Relaxed structures from a DFT study of an O vacancy near the interface of amorphous Al2O3 on amorphous InGaZnO4

They can include metastable forms and reference structures, such as a clean host or a free molecule. Learned potentials proposed many of the starting structures, and made any amorphous part.

A periodic cell (Al52Ga20In20O157Zn20), relaxed in r2SCAN:
269
Lattice="11 0 0 0 11 0 0 0 25.6374" pbc="T T T"
O 0.183 9.93 0.159
Ga 8.408 3.674 0.262
O 7.321 9.078 0.414
In 2.562 3.962 0.468
Zn 3.487 0.556 0.713
Zn 6.565 10.768 0.856
O 8.963 5.283 1.036
O 3.905 5.513 1.07
In 10.922 6.098 1.122
O 1.273 7.75 1.107
In 9.327 8.98 1.065
O 5.746 3.1 1.206
Ga 5.657 4.986 1.168
In 3.356 7.568 1.16
O 9.177 2.622 1.584
O 3.255 9.819 1.622
O 0.388 0.897 1.711
O 3.037 2.231 1.652
Zn 0.079 2.856 1.69
Zn 1.359 9.804 1.812
O 1.007 4.492 2.107
O 5.611 0.209 2.439
O 8.681 10.529 2.387
O 9.638 7.453 2.531
Ga 5.761 2.028 2.642
O 6.382 5.554 2.784
Zn 8.451 5.775 2.937
Ga 10.251 0.269 3.035
O 4.358 7.69 3.008
Ga 2.804 2.031 3.471
Zn 8.862 2.849 3.491
O 0.312 9.711 3.469
In 4.185 9.87 3.563
O 7.203 1.978 3.738
O 1.121 6.72 3.651
O 4.575 2.664 3.925
Ga 1.337 4.876 3.951
Ga 10.752 7.927 3.952
Zn 5.04 4.699 4.068
O 2.814 0.367 4.191
O 9.376 4.532 4.216
In 7.358 10.872 4.202
O 1.496 3.001 4.264
Zn 2.947 7.075 4.297
O 10.05 1.421 4.443
In 6.055 7.341 4.359
O 3.216 5.138 4.539
O 5.957 9.39 4.55
O 7.937 6.852 5.028
Zn 1.506 10.14 5.033
O 2.928 8.811 5.106
O 6.23 4.178 5.519
O 8.764 10.037 5.502
Ga 5.647 2.416 5.58
Zn 0.107 2.985 5.661
O 10.673 8.11 5.75
O 6.551 0.901 5.95
O 0.865 4.948 5.877
In 8.348 4.938 5.984
O 4.984 6.788 6.121
In 9.758 0.569 6.467
In 2.772 4.134 6.466
O 4.079 2.371 6.62
In 8.682 8.215 6.615
O 0.819 10.767 6.749
Zn 0.308 6.556 6.771
O 9.663 2.687 6.967
In 3.856 8.311 6.953
Zn 2.678 0.946 7.099
O 1.456 2.575 7.176
O 4.113 10.416 7.32
Zn 5.675 5.429 7.404
O 9.436 6.29 7.412
O 1.739 7.711 7.638
In 6.334 10.817 7.682
O 7.41 4.462 7.807
O 7.028 8.811 7.808
Ga 0.802 9.323 7.934
O 8.418 0.439 8.126
O 4.022 4.542 8.091
In 8.057 2.566 8.496
O 6.047 1.883 8.636
Ga 4.383 2.72 8.583
O 10.102 9.056 8.656
In 0.228 3.081 8.819
Zn 8.525 5.537 9.039
O 3.283 1.197 9.129
O 4.181 8.344 9.068
Ga 3.846 10.245 9.231
O 5.946 6.137 9.293
O 1.933 9.792 9.386
O 10.902 1.162 9.591
O 9.406 3.812 9.64
Zn 2.262 7.633 9.607
In 6.305 8.172 9.676
O 5.658 10.413 9.847
O 1.718 3.911 10.002
In 9.327 10.906 9.969
Zn 1.605 0.55 10.136
Ga 9.994 7.91 10.177
Ga 4.696 5.285 10.319
O 8.331 7.07 10.263
O 4.559 3.413 10.411
O 0.512 6.953 10.422
Zn 6.087 1.294 10.557
O 8.039 1.493 10.591
O 3.212 6.408 10.773
Ga 2.889 3.007 11.191
O 9.771 9.383 11.344
In 1.262 5.356 11.597
O 2.179 1.413 11.726
In 9.178 2.843 11.676
O 3.4 9.351 11.83
O 5.448 5.92 12.02
Zn 7.534 6.259 11.964
Ga 4.242 7.503 11.979
O 5.911 8.481 11.984
O 10.947 3.714 12.167
O 5.226 1.224 12.26
O 8.138 4.52 12.425
Zn 5.036 10.324 12.351
O 2.845 4.227 12.544
O 10.129 1.131 12.813
Ga 0.953 1.304 13.071
Ga 9.807 8.923 13.133
O 8.324 7.718 13.255
Ga 2.298 9.116 13.308
Zn 4.372 4.888 13.413
O 0.566 8.264 13.442
O 3.269 7.349 13.514
Ga 5.941 2.036 13.7
O 0.646 5.579 13.7
O 7.792 2.19 13.839
Ga 6.712 8.43 13.771
Al 0.001 3.987 13.909
O 1.529 10.761 13.895
O 5.877 3.841 14.045
Al 7.766 4.052 14.081
O 6.283 10.185 14.07
O 0.989 2.604 14.358
O 9.506 9.909 14.64
Al 0.681 6.977 14.674
In 9.315 1.036 14.799
O 9.489 3.873 14.863
O 7.479 5.563 15.072
O 3.135 9.246 15.102
O 5.751 7.603 15.235
O 4.141 5.699 15.347
Al 3.67 7.517 15.318
O 5.323 1.439 15.385
Al 1.955 10.449 15.611
O 10.246 7.226 15.651
Al 6.202 10.924 15.664
O 3.076 3.401 15.844
Al 5.835 5.675 15.83
O 2.005 6.785 15.78
Al 8.684 6.472 16.043
Al 1.406 2.532 16.106
Al 2.505 5.062 16.109
Al 9.852 8.96 16.125
O 7.836 0.295 16.242
O 2.246 0.996 16.302
Al 4.607 2.758 16.4
O 0.72 4.266 16.409
O 8.2 8.209 16.383
O 0.514 9.655 16.362
O 10.54 1.872 16.459
Al 9.849 3.577 16.685
O 5.744 4.092 16.79
O 5.562 9.758 16.812
Al 6.516 8.197 16.928
O 8.076 2.818 17.237
O 8.936 5.146 17.228
O 3.994 7.684 17.304
O 6.627 6.37 17.4
Al 7.278 4.332 17.629
O 2.763 10.182 17.737
Al 7.911 1.165 17.768
O 4.298 1.933 17.919
O 2.628 5.222 17.881
Al 4.219 9.324 17.852
Al 2.652 1.048 18.132
O 1.55 2.524 18.107
Al 1.026 9.57 18.06
Al 2.776 6.886 18.341
O 10.301 3.482 18.531
Al 1.155 4.315 18.471
O 10.181 9.065 18.473
O 1.401 7.947 18.58
O 6.492 0.571 18.662
O 9.333 0.81 18.747
Al 10.9 1.781 18.678
O 6.738 8.494 18.721
O 0.851 0.155 18.86
O 0.131 5.739 18.874
Al 7.214 6.785 19.149
Al 9.473 5.032 19.2
Al 10.704 7.422 19.245
O 8.949 6.826 19.338
O 7.45 4.735 19.356
Al 5.106 1.535 19.458
Al 9.517 10.281 19.601
O 4.575 9.367 19.657
Al 6.402 9.987 19.758
O 3.35 0.902 19.892
O 3.504 6.757 19.957
O 1.925 4.245 20.289
O 5.985 6.414 20.405
O 0.453 1.874 20.475
O 5.916 2.85 20.473
O 8.019 10.176 20.454
Al 0.98 0.154 20.724
Al 4.872 7.791 20.746
Al 6.175 4.657 20.803
O 5.601 0.369 20.891
O 9.756 4.7 20.93
O 2.116 9.721 20.886
Al 3.77 10.507 20.938
Al 2.966 5.475 21.044
O 0.106 7.463 20.977
O 10.452 10.31 21.06
Al 1.332 3.011 21.41
O 6.232 8.804 21.49
Al 6.633 1.693 21.733
O 4.405 4.656 21.79
Al 0.086 5.743 21.756
Al 1.654 8.132 21.767
O 1.832 6.276 22.128
O 3.676 8.123 22.077
Al 7.635 9.67 22.086
O 8.236 2.418 22.171
Al 8.873 4.232 22.395
O 7.13 4.862 22.382
O 0.994 0.405 22.536
O 2.689 2.423 22.472
O 0.503 3.986 22.587
O 3.846 10.929 22.741
Al 4.144 3.292 22.907
Al 10.594 10.236 22.861
O 7.144 0.196 22.979
O 9.842 5.922 23.045
O 9.05 9.099 22.989
O 5.52 2.145 23.106
Al 2.442 0.833 23.304
O 0.711 8.796 23.253
Al 5.402 0.122 23.628
Al 9.391 7.466 23.674
Al 4.13 8.179 23.731
Al 8.62 1.68 23.773
Al 6.606 5.752 23.823
O 9.962 0.556 24.115
O 9.35 3.557 24.125
O 7.706 7.119 24.077
O 5.416 9.383 24.141
Al 0.129 3.933 24.276
O 5.293 6.907 24.307
O 4.12 3.456 24.664
O 2.799 8.212 24.814
Al 6.543 8.21 24.778
O 2.123 0.538 24.966
Al 0.972 8.436 25.018
O 7.495 2.11 25.077
Al 5.728 2.578 25.079
O 1.023 5.165 25.147
O 6.653 4.638 25.188
O 10.236 7.649 25.208
O 5.229 0.787 25.3
O 0.583 2.584 25.32
Al 0.382 0.759 25.461

A periodic cell (Al52Ga20In20O157Zn20), relaxed in r2SCAN:
269
Lattice="11 0 0 0 11 0 0 0 25.6374" pbc="T T T"
Ga 8.374 3.753 0.297
O 7.524 9.433 0.29
O 0.289 9.909 0.272
In 2.59 3.975 0.506
Zn 6.927 0.221 0.688
Zn 3.522 0.549 0.693
In 3.908 7.632 0.939
Ga 5.684 5.036 1.133
O 9.068 5.315 1.073
O 1.512 7.687 1.08
In 9.403 9.076 1.06
O 5.797 3.115 1.174
In 0.039 6.166 1.175
O 3.906 5.433 1.256
O 9.084 2.656 1.611
Zn 10.998 2.898 1.643
O 3.355 9.859 1.647
O 3.075 2.217 1.653
O 0.407 0.985 1.752
Zn 1.501 9.525 1.855
O 0.98 4.46 2.172
O 5.85 0.246 2.379
O 9.659 7.534 2.542
O 8.819 10.579 2.49
Ga 5.817 2.063 2.619
O 6.432 5.542 2.796
Zn 8.488 5.799 2.913
Ga 10.401 0.284 3.097
O 4.424 7.703 3.078
Ga 2.861 2.023 3.452
Zn 8.887 2.865 3.521
O 0.425 9.707 3.499
In 4.304 9.89 3.521
O 1.057 6.71 3.666
O 7.196 2.073 3.831
O 4.62 2.693 3.899
Zn 5.028 4.725 4.006
Ga 1.361 4.873 3.972
Ga 10.736 7.97 3.987
Zn 2.902 7.128 4.12
O 2.943 0.38 4.223
O 9.363 4.557 4.247
In 7.421 10.911 4.167
O 1.653 3.012 4.373
In 6.072 7.362 4.369
O 10.126 1.455 4.497
O 3.229 5.203 4.546
O 6.032 9.428 4.565
O 7.958 6.906 5.028
Zn 1.623 10.17 5.034
O 2.969 8.798 5.09
Ga 5.736 2.431 5.523
O 6.209 4.236 5.52
O 8.801 10.055 5.516
Zn 0.142 2.945 5.666
O 10.678 8.108 5.784
O 0.866 4.912 5.889
O 6.642 0.925 5.975
In 8.304 4.99 5.969
O 5.081 6.812 6.161
In 2.807 4.056 6.377
In 9.79 0.55 6.518
O 4.156 2.337 6.585
In 8.706 8.24 6.646
O 0.845 10.741 6.725
Zn 0.308 6.523 6.752
In 3.858 8.273 6.92
O 9.726 2.641 7.027
Zn 2.751 0.928 7.066
O 1.506 2.53 7.175
O 4.144 10.382 7.289
Zn 5.664 5.392 7.404
O 9.427 6.282 7.405
O 1.753 7.674 7.612
In 6.357 10.81 7.668
O 7.432 4.433 7.797
O 7.05 8.806 7.815
Ga 0.816 9.286 7.89
O 4 4.51 8.034
O 8.439 0.411 8.168
In 8.075 2.55 8.513
O 6.064 1.879 8.65
Ga 4.398 2.711 8.557
O 10.113 9.02 8.595
In 0.244 3.044 8.795
Zn 8.541 5.506 9.04
O 4.189 8.314 9.036
O 3.32 1.16 9.097
Ga 3.867 10.211 9.196
O 5.934 6.099 9.293
O 1.949 9.754 9.342
O 10.945 1.098 9.501
O 9.436 3.799 9.649
Zn 2.255 7.596 9.583
In 6.294 8.141 9.66
O 5.682 10.386 9.805
O 1.683 3.894 10.009
In 9.347 10.95 10.033
Zn 1.645 0.517 10.095
Ga 9.985 7.896 10.121
O 8.318 7.062 10.227
Ga 4.687 5.276 10.348
O 4.525 3.411 10.386
O 0.486 6.918 10.373
Zn 6.09 1.265 10.551
O 8.041 1.521 10.592
O 3.197 6.399 10.764
Ga 2.868 3.002 11.195
O 9.756 9.361 11.29
In 1.192 5.32 11.599
O 2.168 1.39 11.688
In 9.179 2.857 11.723
O 3.381 9.352 11.815
O 5.428 5.921 12.026
Zn 7.521 6.281 11.965
Ga 4.218 7.503 11.971
O 5.893 8.477 11.951
O 5.201 1.215 12.231
O 10.953 3.666 12.262
O 8.108 4.537 12.392
Zn 4.997 10.32 12.372
O 2.824 4.227 12.54
O 10.101 1.047 12.724
Ga 0.92 1.258 13.019
Ga 9.791 8.939 13.093
O 8.299 7.749 13.21
Ga 2.282 9.117 13.308
Zn 4.342 4.889 13.429
O 0.539 8.276 13.407
O 3.249 7.354 13.502
O 0.577 5.611 13.638
Ga 5.919 2.03 13.676
O 7.774 2.177 13.748
Ga 6.687 8.434 13.76
O 1.52 10.748 13.895
O 5.862 3.833 14.018
Al 7.74 4.057 14.049
Al 0.056 3.99 14.055
O 6.246 10.189 14.053
O 0.964 2.492 14.334
Al 0.642 6.986 14.64
O 9.48 9.938 14.585
In 9.305 1.071 14.766
O 9.426 3.793 14.835
O 7.463 5.581 15.029
O 3.11 9.239 15.098
O 5.732 7.608 15.214
O 4.12 5.698 15.338
Al 3.64 7.512 15.315
O 5.311 1.447 15.367
O 10.202 7.242 15.606
Al 1.937 10.443 15.635
O 1.969 6.781 15.739
Al 6.182 10.93 15.657
O 3.064 3.401 15.82
Al 5.823 5.688 15.816
Al 8.64 6.492 16.042
Al 1.399 2.519 16.076
O 0.657 4.265 16.066
Al 2.443 5.05 16.071
Al 9.822 8.981 16.054
O 7.823 0.312 16.211
O 2.24 0.999 16.306
Al 4.591 2.762 16.4
O 8.179 8.248 16.353
O 0.46 9.674 16.367
O 10.523 1.872 16.474
Al 9.812 3.575 16.66
O 5.739 4.101 16.77
O 5.527 9.755 16.785
Al 6.503 8.218 16.923
O 8.066 2.81 17.237
O 8.923 5.146 17.189
O 3.954 7.669 17.283
O 6.642 6.389 17.361
Al 7.273 4.324 17.623
O 2.718 10.17 17.702
Al 7.893 1.152 17.766
O 2.508 5.21 17.843
Al 4.18 9.318 17.831
O 4.289 1.941 17.92
Al 2.626 1.06 18.141
O 1.53 2.584 18.058
Al 0.975 9.591 18.08
Al 2.721 6.876 18.316
O 10.31 3.519 18.498
O 6.478 0.543 18.643
Al 10.874 1.793 18.638
Al 1.153 4.306 18.645
O 1.365 7.953 18.559
O 10.178 9.101 18.559
O 6.727 8.499 18.706
O 0.856 0.21 18.839
O 9.31 0.817 18.759
O 0.118 5.749 18.908
Al 7.198 6.788 19.139
Al 9.452 5.051 19.214
O 7.461 4.744 19.335
O 8.935 6.839 19.316
Al 10.687 7.445 19.273
Al 5.107 1.525 19.464
O 4.537 9.36 19.617
Al 9.466 10.304 19.658
Al 6.373 9.973 19.784
O 3.33 0.905 19.883
O 3.46 6.725 19.92
O 1.893 4.236 20.343
O 5.948 6.393 20.351
O 0.432 1.928 20.451
O 5.965 2.822 20.46
O 7.98 10.174 20.511
Al 0.949 0.208 20.729
Al 4.833 7.773 20.695
Al 6.148 4.64 20.804
O 5.561 0.362 20.874
O 2.054 9.77 20.859
Al 3.741 10.488 20.933
O 9.742 4.732 20.952
O 0.082 7.497 21.005
Al 2.938 5.487 21.061
O 10.42 10.375 21.096
O 6.186 8.783 21.431
Al 1.286 3.011 21.481
O 4.375 4.612 21.685
Al 6.6 1.667 21.797
Al 0.021 5.811 21.824
Al 1.641 8.183 21.779
O 3.614 8.211 21.97
O 1.8 6.291 22.147
Al 7.57 9.609 22.139
O 8.252 2.364 22.244
O 7.16 4.869 22.347
Al 8.859 4.209 22.406
O 0.977 0.481 22.541
O 2.676 2.468 22.516
O 0.415 3.993 22.633
O 3.849 10.942 22.743
Al 4.136 3.367 22.927
Al 10.583 10.236 22.884
O 7.013 0.135 22.988
O 9.019 9.055 23.014
O 5.587 2.355 23.123
O 9.742 5.957 23.106
Al 2.45 0.854 23.31
O 0.739 8.864 23.274
Al 4.158 7.965 23.599
Al 5.353 10.875 23.699
Al 6.579 5.758 23.778
O 5.042 6.492 23.777
Al 9.242 7.462 23.831
Al 8.676 1.688 23.853
O 5.423 9.161 24.134
O 9.975 0.507 24.194
O 9.311 3.533 24.201
Al 0.107 3.922 24.333
O 7.554 7.149 24.344
O 4.085 3.47 24.697
O 2.845 8.181 24.697
O 2.141 0.537 24.971
Al 5.706 2.571 25.016
Al 1.079 8.416 25.012
O 5.184 0.778 25.232
O 7.494 1.934 25.176
O 6.716 4.598 25.163
O 1.022 5.134 25.199
O 0.563 2.562 25.343
O 10.288 7.672 25.251
Al 6.43 8.225 25.267
Al 0.439 0.734 25.529

A periodic cell (Al52Ga20In20O157Zn20, charge +1, net moment 1 μB), relaxed in r2SCAN:
269
Lattice="11 0 0 0 11 0 0 0 25.6374" pbc="T T T"
O 0.099 9.966 0.207
O 7.373 9.26 0.349
Zn 6.82 0.152 0.546
In 2.584 4.025 0.493
Ga 7.988 3.666 0.59
Zn 3.527 0.591 0.657
In 10.787 6.077 1.077
O 1.085 7.8 1.124
In 9.291 9.005 1.131
O 6.14 3.163 1.232
O 8.811 5.275 1.187
In 3.11 7.637 1.156
O 3.762 5.626 1.279
O 3.118 2.278 1.613
Zn 10.978 2.885 1.621
O 3.25 9.798 1.581
O 9.093 2.614 1.69
Ga 5.477 6.226 1.666
O 0.431 0.93 1.761
Zn 1.364 9.963 1.768
O 5.716 0.237 2.208
O 0.913 4.492 2.151
Ga 5.927 2.011 2.58
O 9.686 7.451 2.617
O 8.862 10.48 2.607
O 4.578 7.641 2.807
Zn 8.548 5.769 3.093
Ga 10.418 0.28 3.172
O 6.457 5.71 3.156
Ga 2.955 2.019 3.415
In 4.435 9.896 3.358
O 0.491 9.719 3.525
Zn 8.891 2.783 3.599
O 1.338 6.757 3.635
O 7.231 1.896 3.881
O 4.72 2.622 3.885
Ga 1.457 4.887 3.905
Ga 10.933 7.927 3.931
O 3.017 0.326 4.066
Zn 5.172 4.585 4.167
O 1.733 3.003 4.319
O 9.393 4.465 4.329
Zn 3.176 7.052 4.251
O 6.17 9.383 4.38
In 7.618 10.846 4.373
O 3.35 5.137 4.498
O 10.15 1.419 4.579
In 6.246 7.377 4.595
O 3.246 8.789 5.009
Zn 1.793 10.101 4.98
O 8.097 6.841 5.243
Ga 5.771 2.277 5.55
Zn 0.142 2.922 5.587
O 6.326 4.06 5.644
O 10.819 8.03 5.734
O 0.928 4.885 5.791
O 8.96 10.076 5.772
O 6.651 0.783 6.054
In 8.453 4.886 6.115
O 5.076 6.732 6.179
In 2.824 3.96 6.3
O 4.142 2.233 6.54
Zn 0.44 6.472 6.733
O 1.036 10.671 6.696
In 9.965 0.535 6.846
In 8.899 8.191 6.768
O 9.704 2.683 7.045
In 3.954 8.265 6.977
Zn 2.761 0.856 7.08
O 1.479 2.496 7.123
O 4.214 10.333 7.355
Zn 5.705 5.312 7.462
O 9.624 6.181 7.488
O 1.901 7.619 7.583
O 7.092 8.733 7.83
In 6.452 10.766 7.811
O 7.487 4.477 7.92
Ga 0.932 9.21 7.853
O 3.998 4.443 7.959
O 8.466 0.408 8.388
Ga 4.383 2.679 8.518
O 10.223 8.894 8.479
O 6.054 1.879 8.628
In 8.067 2.56 8.573
In 0.273 3.077 8.753
O 3.321 1.144 9.08
Zn 8.669 5.511 9.114
O 4.241 8.283 9.105
O 10.944 1.014 9.203
O 5.913 6.068 9.329
Ga 3.895 10.174 9.259
O 1.981 9.714 9.351
Zn 2.295 7.553 9.599
O 9.511 3.794 9.689
In 6.343 8.098 9.685
O 5.689 10.4 9.897
Zn 1.617 0.523 9.98
O 1.681 3.905 10.01
Ga 10.03 7.932 10.09
O 8.358 7.076 10.242
In 9.402 0.202 10.375
O 4.522 3.385 10.375
Ga 4.712 5.247 10.412
O 0.514 6.927 10.386
Zn 6.009 1.367 10.561
O 7.936 1.716 10.652
O 3.202 6.351 10.801
Ga 2.861 2.995 11.178
O 9.756 9.364 11.263
O 2.123 1.381 11.595
In 1.203 5.322 11.622
In 9.161 3.002 11.733
O 3.415 9.337 11.789
Zn 7.522 6.359 12
Ga 4.229 7.485 11.986
O 5.922 8.437 11.981
O 5.425 5.899 12.077
O 10.097 0.987 12.343
O 5.178 1.214 12.262
O 10.993 3.63 12.308
Zn 5.047 10.306 12.318
O 8.123 4.633 12.451
O 2.805 4.167 12.575
Ga 0.862 1.253 12.902
Ga 9.796 8.963 13.076
O 8.308 7.79 13.249
Ga 2.281 9.12 13.262
Zn 4.337 4.837 13.448
O 0.528 8.29 13.394
O 3.219 7.363 13.491
O 0.515 5.623 13.627
Ga 5.963 1.994 13.684
O 7.836 2.18 13.735
Ga 6.686 8.454 13.803
O 1.493 10.759 13.805
O 5.88 3.796 14.012
Al 0.023 3.996 14.102
Al 7.717 4.091 14.079
O 6.253 10.21 14.066
O 0.663 2.314 14.364
Al 0.609 7.003 14.627
O 9.497 10.018 14.552
In 9.327 1.122 14.818
O 9.379 3.829 14.875
O 7.417 5.615 15.043
O 3.067 9.255 15.074
O 5.69 7.628 15.228
O 4.091 5.702 15.318
Al 3.596 7.526 15.304
O 5.322 1.461 15.377
O 10.175 7.284 15.602
Al 1.883 10.466 15.55
O 3.02 3.384 15.749
O 1.937 6.78 15.719
Al 6.174 10.939 15.678
Al 5.781 5.733 15.833
O 0.651 4.253 15.967
Al 2.419 5.048 16.039
Al 8.617 6.524 16.031
Al 9.786 9.027 16.045
Al 1.341 2.506 16.064
O 7.82 0.329 16.227
O 2.191 0.994 16.275
O 8.135 8.286 16.31
O 0.433 9.709 16.327
Al 4.559 2.779 16.372
O 10.467 1.895 16.552
Al 9.741 3.597 16.694
O 5.691 4.134 16.768
O 5.492 9.77 16.795
Al 6.474 8.241 16.927
O 8.018 2.854 17.244
O 8.894 5.187 17.195
O 3.909 7.675 17.275
O 6.612 6.414 17.373
Al 7.225 4.377 17.624
O 2.695 10.19 17.716
Al 7.857 1.192 17.773
O 2.468 5.215 17.813
Al 4.14 9.32 17.832
O 4.232 1.963 17.89
O 1.499 2.601 18.027
Al 0.949 9.609 18.037
Al 2.584 1.065 18.112
Al 2.674 6.881 18.311
O 10.289 3.551 18.498
O 1.318 7.968 18.521
O 10.131 9.118 18.499
O 6.426 0.588 18.621
Al 10.836 1.811 18.624
Al 1.147 4.312 18.669
O 6.709 8.531 18.701
O 0.815 0.218 18.813
O 9.265 0.853 18.771
O 0.109 5.756 18.947
Al 7.168 6.82 19.149
Al 9.427 5.066 19.235
O 7.426 4.773 19.339
O 8.909 6.855 19.326
Al 10.657 7.465 19.259
Al 5.048 1.572 19.437
O 4.506 9.368 19.628
Al 9.432 10.317 19.619
Al 6.328 10.013 19.746
O 3.265 0.938 19.865
O 3.392 6.766 19.931
O 1.939 4.235 20.333
O 5.879 6.423 20.319
O 0.432 1.942 20.428
O 5.863 2.873 20.45
O 7.937 10.191 20.467
Al 0.941 0.209 20.693
Al 4.783 7.797 20.727
O 5.503 0.392 20.835
Al 6.114 4.679 20.785
O 2.058 9.752 20.869
Al 3.718 10.544 20.907
O 9.721 4.7 20.959
O 0.045 7.512 20.99
O 10.403 10.379 21.045
Al 2.913 5.524 21.091
Al 1.306 3.009 21.462
O 6.139 8.788 21.468
Al 6.536 1.687 21.782
O 4.352 4.717 21.812
Al 0.015 5.784 21.799
Al 1.591 8.177 21.775
O 1.756 6.319 22.147
O 3.601 8.107 22.083
Al 7.528 9.653 22.092
O 8.156 2.381 22.209
O 7.115 4.956 22.279
Al 8.785 4.217 22.4
O 0.956 0.476 22.505
O 2.673 2.443 22.511
O 0.52 4.038 22.614
O 3.795 10.921 22.724
Al 10.53 10.283 22.833
O 6.924 0.118 22.944
Al 4.098 3.367 22.95
O 8.973 9.106 22.966
O 5.505 2.308 23.109
O 9.777 5.963 23.077
Al 2.41 0.842 23.305
O 0.647 8.872 23.26
Al 5.293 -0.001 23.683
Al 9.255 7.487 23.697
Al 4.048 8.065 23.749
Al 8.692 1.806 23.842
Al 6.568 5.689 23.82
O 9.957 0.568 24.11
O 9.334 3.525 24.07
O 7.611 7.099 24.191
Al 0.064 3.928 24.283
O 5.21 6.805 24.284
O 5.265 9.296 24.287
O 4.065 3.548 24.71
O 2.662 8.134 24.795
O 6.753 4.32 24.862
O 2.077 0.509 24.969
Al 5.758 2.722 25.028
Al 6.443 8.159 24.96
Al 0.845 8.466 25.009
O 5.124 0.898 25.21
O 7.518 1.812 25.174
O 0.955 5.151 25.199
O 10.129 7.675 25.225
O 0.531 2.58 25.338
Al 0.345 0.769 25.445
